Relaxed structures: Zn0.3125Cd0.6875Te/Zn0.3125Cd0.5Mg0.1875S0.3125Te0.6875 on Zn0.375Cd0.625Te(001)

Each layer is strained to the substrate's lattice, and an alloy is one quasirandom cell.

Bulk Zn0.3125Cd0.5Mg0.1875S0.3125Te0.6875, strained in its (001) plane (8 Cd, 3 Mg, 5 S, 11 Te and 5 Zn atoms), relaxed in r2SCAN+rVV10:
32
Lattice="8.9972 0 0 0 8.9972 0 0 0 11.649" pbc="T T T"
Zn 8.989 4.725 0.502
Zn 0.017 8.77 0.473
Mg 4.471 8.969 0.583
Cd 4.483 4.556 0.663
Te 6.864 0.009 1.996
Te 6.898 4.502 2.058
Te 2.127 8.884 2.108
Te 2.09 4.595 2.156
Cd 6.946 2.252 3.718
Zn 2.192 6.751 3.665
Cd 6.772 6.758 3.673
Cd 2.064 2.222 3.771
Te 4.39 6.715 5.147
Te 4.543 2.269 5.231
Te 0.092 6.762 5.234
S 8.962 2.221 5.298
Mg 8.818 0.158 6.63
Cd 8.99 4.371 6.717
Cd 4.648 8.943 6.843
Cd 4.518 4.536 6.938
Te 2.141 0.068 8.133
S 2.175 4.433 8.14
S 6.841 4.642 8.132
S 6.885 8.853 8.121
Cd 6.84 2.258 9.306
Zn 2.182 2.423 9.349
Zn 6.976 6.729 9.334
Mg 2.005 6.553 9.427
Te 4.594 6.755 10.586
Te 4.419 2.268 10.709
S 8.913 6.72 10.803
Te 0.109 2.286 10.94

A superlattice of the two layers (27 Cd, 4 Mg, 6 S, 42 Te and 17 Zn atoms), relaxed in r2SCAN:
96
Lattice="8.9972 0 0 0 8.9972 0 0 0 36.7898" pbc="T T T"
Zn 4.496 0.055 0.832
Zn 8.996 0.207 0.821
Zn 8.989 4.31 0.78
Cd 4.515 4.474 0.8
Te 2.242 0.066 2.237
Te 6.749 0.122 2.291
Te 2.14 4.457 2.292
Te 6.858 4.394 2.362
Zn 6.752 2.239 3.902
Cd 2.203 6.777 3.862
Cd 6.792 6.778 3.905
Cd 2.247 2.243 3.999
Te 8.876 2.242 5.499
Te 4.622 2.257 5.484
Te 4.476 6.746 5.529
Te 0.023 6.747 5.617
Cd 0.02 0.04 7.228
Cd 4.48 0.02 7.197
Cd 0.02 4.449 7.243
Cd 4.484 4.483 7.211
Te 6.746 8.987 8.85
Te 2.251 0.109 8.934
Te 6.741 4.507 8.879
Te 2.263 4.388 8.961
Zn 2.248 2.234 10.526
Cd 6.773 2.234 10.518
Cd 2.241 6.76 10.524
Cd 6.776 6.761 10.539
Te 4.413 2.156 12.054
Te 0.106 2.255 12.107
Te 0 6.735 12.243
Te 4.518 6.846 12.19
Zn 0.008 0.039 13.599
Zn 0.01 4.452 13.636
Zn 4.519 0.05 13.651
Cd 4.531 4.454 13.682
Te 2.244 8.995 15.035
Te 6.789 0.117 15.104
Te 6.892 4.37 15.226
Te 2.146 4.497 15.164
Cd 6.815 6.778 16.717
Cd 2.201 2.201 16.76
Zn 6.849 2.204 16.768
Cd 2.206 6.791 16.771
Te 4.614 2.185 18.209
Te 8.935 2.209 18.43
Te 4.518 6.772 18.35
Te 0.002 6.766 18.506
Mg 4.496 0.032 19.94
Cd 4.461 4.424 19.901
Zn 0.026 4.475 19.875
Zn 0 0.004 19.957
Te 6.826 0.043 21.44
Te 6.863 4.438 21.372
Te 2.128 4.502 21.503
Te 2.167 8.96 21.496
Zn 2.19 6.736 22.95
Cd 6.777 6.702 22.987
Cd 2.091 2.221 23.233
Cd 6.912 2.282 23.15
Te 4.385 6.698 24.46
Te 0.1 6.754 24.546
S 8.954 2.223 24.701
Te 4.544 2.273 24.687
Mg 8.815 0.135 25.991
Cd 8.991 4.398 26.088
Cd 4.634 8.894 26.201
Cd 4.503 4.575 26.315
Te 2.132 0.056 27.504
S 2.169 4.451 27.516
S 6.831 4.654 27.489
S 6.879 8.836 27.474
Cd 6.812 2.256 28.651
Zn 2.179 2.429 28.71
Zn 6.967 6.726 28.691
Mg 2.013 6.557 28.807
Te 4.592 6.748 29.966
Te 4.406 2.27 30.087
S 8.902 6.706 30.141
Te 0.088 2.3 30.277
Zn 0.002 8.762 31.417
Zn 8.95 4.729 31.509
Mg 4.442 8.962 31.594
Cd 4.488 4.554 31.704
Te 6.868 0.018 32.939
Te 6.896 4.514 33.124
Te 2.075 8.871 33.066
Te 2.063 4.651 33.156
Cd 1.989 2.236 34.651
Cd 7.011 2.198 34.714
Zn 2.125 6.797 34.707
Cd 6.802 6.83 34.677
Te 4.492 2.144 36.026
Te 4.385 6.874 36.115
S 0.01 2.242 36.327
Te 0.054 6.776 36.34
